Relaxed crystal structures

K3PS4 (I-43m), relaxed in r2SCAN:
{"group": "I-43m", "cell": {"a": 7.611}, "sites": [["K", "6b", 0, 0.5, 0.5], ["P", "2a", 0, 0, 0], ["S", "8c", 0.1567, 0.1567, 0.1567]]}

Rb3TaS4 (I-43m), relaxed in r2SCAN:
{"group": "I-43m", "cell": {"a": 8.071}, "sites": [["Rb", "6b", 0, 0.5, 0.5], ["Ta", "2a", 0, 0, 0], ["S", "8c", 0.1635, 0.1635, 0.1635]]}

Ba3BeS4 (I-43m), relaxed in PBE:
{"group": "I-43m", "cell": {"a": 7.485}, "sites": [["Ba", "6b", 0, 0.5, 0.5], ["Be", "2a", 0, 0, 0], ["S", "8c", 0.1724, 0.1724, 0.1724]]}

Ba3MgS4 (I-43m), relaxed in PBE:
{"group": "I-43m", "cell": {"a": 7.602}, "sites": [["Ba", "6b", 0, 0.5, 0.5], ["Mg", "2a", 0, 0, 0], ["S", "8c", 0.1925, 0.1925, 0.1925]]}

Rb3SbS4 (I-43m), relaxed in r2SCAN:
{"group": "I-43m", "cell": {"a": 8.063}, "sites": [["Rb", "6b", 0, 0.5, 0.5], ["Sb", "2a", 0, 0, 0], ["S", "8c", 0.1689, 0.1689, 0.1689]]}

Li3PS4 (I-43m), relaxed in PBE:
{"group": "I-43m", "cell": {"a": 6.604}, "sites": [["Li", "6b", 0, 0.5, 0.5], ["P", "2a", 0, 0, 0], ["S", "8c", 0.1802, 0.1802, 0.1802]]}
